Relaxed structures: PbSiO3

In PbSiO3, one O atom in 24 was replaced by N or F. All runs used one cell of 40 atoms, in which the atoms and the lattice relaxed.

F substituting for O in PbSiO3 (Pm-3m), 1 in 24, spin-polarized, relaxed in PBE (Quantum ESPRESSO):
{"group": "P4/mmm", "cell": {"a": 7.491, "c": 7.694}, "sites": [["F", "1a", 0, 0, 0], ["O", "1b", 0, 0, 0.5], ["O", "1c", 0.5, 0.5, 0], ["O", "1d", 0.5, 0.5, 0.5], ["O", "2e", 0, 0.5, 0.5], ["O", "2f", 0, 0.5, 0], ["O", "8s", 0, 0.2455, 0.25], ["O", "8t", 0.25, 0.5, 0.2491], ["Pb", "4j", 0.2506, 0.2506, 0], ["Pb", "4k", 0.2564, 0.2564, 0.5], ["Si", "2g", 0, 0, 0.2748], ["Si", "2h", 0.5, 0.5, 0.2458], ["Si", "4i", 0, 0.5, 0.2502]]}
